Relaxed surfaces of Hf6N (P-31m)

Miller indices refer to the conventional cell with roughly a = 5.6 Å, c = 5.1 Å. A slab's termination, or an adsorbate's site, needn't be the most stable one. Unless it was free, the lattice is the bulk crystal's, which may come from another functional.

A (2-1-11) slab (24 Hf and 4 N atoms), relaxed in RPBE:
28
Lattice="7.6517 0 0 1.4496 7.5131 0 0 0 22.8739" pbc="T T F"
Hf 4.288 1.488 7.626
N 2.077 1.715 7.606
Hf 2.273 3.929 7.626
Hf 7.877 6.502 7.648
Hf 7.519 1.87 8.012
Hf 5.352 4.418 8
Hf 3.26 7.028 8.012
Hf 2.279 1.881 10.007
Hf 7.836 4.407 9.976
Hf 5.812 6.859 9.976
N 5.581 4.607 10.19
Hf 5.382 2.359 10.368
Hf 3.336 4.838 10.368
Hf 8.889 7.338 10.45
Hf 5.797 4.785 12.424
Hf 7.854 2.251 12.505
Hf 3.698 7.285 12.505
N 0.004 0.003 12.684
Hf 5.4 0.203 12.898
Hf 3.305 2.729 12.867
Hf 1.222 5.264 12.898
Hf 0.233 0.192 14.874
Hf 5.717 2.74 14.862
Hf 3.773 5.095 14.862
Hf 3.311 0.681 15.248
Hf 1.296 3.122 15.248
Hf 6.809 5.621 15.226
N 3.507 2.895 15.268

A (2-1-11) slab with H added as an adsorbate (1 H, 24 Hf and 4 N atoms), relaxed in RPBE with the first 14 atoms held:
29
Lattice="7.6517 0 0 1.4496 7.5131 0 0 0 22.8739" pbc="T T F"
Hf 4.288 1.488 6.376
N 2.077 1.715 6.356
Hf 2.273 3.929 6.376
Hf 7.877 6.502 6.398
Hf 5.352 4.418 6.75
Hf 7.519 1.87 6.762
Hf 3.26 7.028 6.762
Hf 7.836 4.407 8.726
Hf 5.812 6.859 8.726
Hf 2.279 1.881 8.757
N 5.581 4.607 8.94
Hf 5.382 2.359 9.118
Hf 3.336 4.838 9.118
Hf 8.889 7.338 9.2
Hf 7.85 2.244 11.249
Hf 5.796 4.779 11.176
Hf 3.696 7.287 11.27
N 1.453 7.504 11.441
Hf 5.4 0.192 11.646
Hf 3.314 2.719 11.606
Hf 1.228 5.258 11.638
Hf 0.205 0.203 13.625
Hf 5.724 2.734 13.616
Hf 3.773 5.084 13.651
Hf 3.339 0.69 13.987
N 3.505 2.896 14.004
Hf 1.289 3.116 13.991
Hf 6.817 5.631 13.968
H 5.028 6.284 14.903

A (2-1-11) slab with H added as an adsorbate (1 H, 24 Hf and 4 N atoms), relaxed in RPBE with the first 14 atoms held:
29
Lattice="7.6517 0 0 1.4496 7.5131 0 0 0 22.8739" pbc="T T F"
Hf 4.288 1.488 6.376
N 2.077 1.715 6.356
Hf 2.273 3.929 6.376
Hf 7.877 6.502 6.398
Hf 5.352 4.418 6.75
Hf 7.519 1.87 6.762
Hf 3.26 7.028 6.762
Hf 7.836 4.407 8.726
Hf 5.812 6.859 8.726
Hf 2.279 1.881 8.757
N 5.581 4.607 8.94
Hf 5.382 2.359 9.118
Hf 3.336 4.838 9.118
Hf 8.889 7.338 9.2
Hf 5.792 4.783 11.17
Hf 3.7 7.293 11.236
Hf 7.852 2.248 11.257
N 0.001 0.007 11.446
Hf 3.306 2.729 11.618
Hf 1.231 5.266 11.63
Hf 5.399 0.202 11.659
Hf 0.289 0.162 13.638
Hf 5.707 2.733 13.637
Hf 3.748 5.142 13.674
Hf 3.265 0.676 14.011
N 3.505 2.907 14
Hf 1.291 3.145 13.972
Hf 6.825 5.602 13.958
H 3.294 6.859 14.837
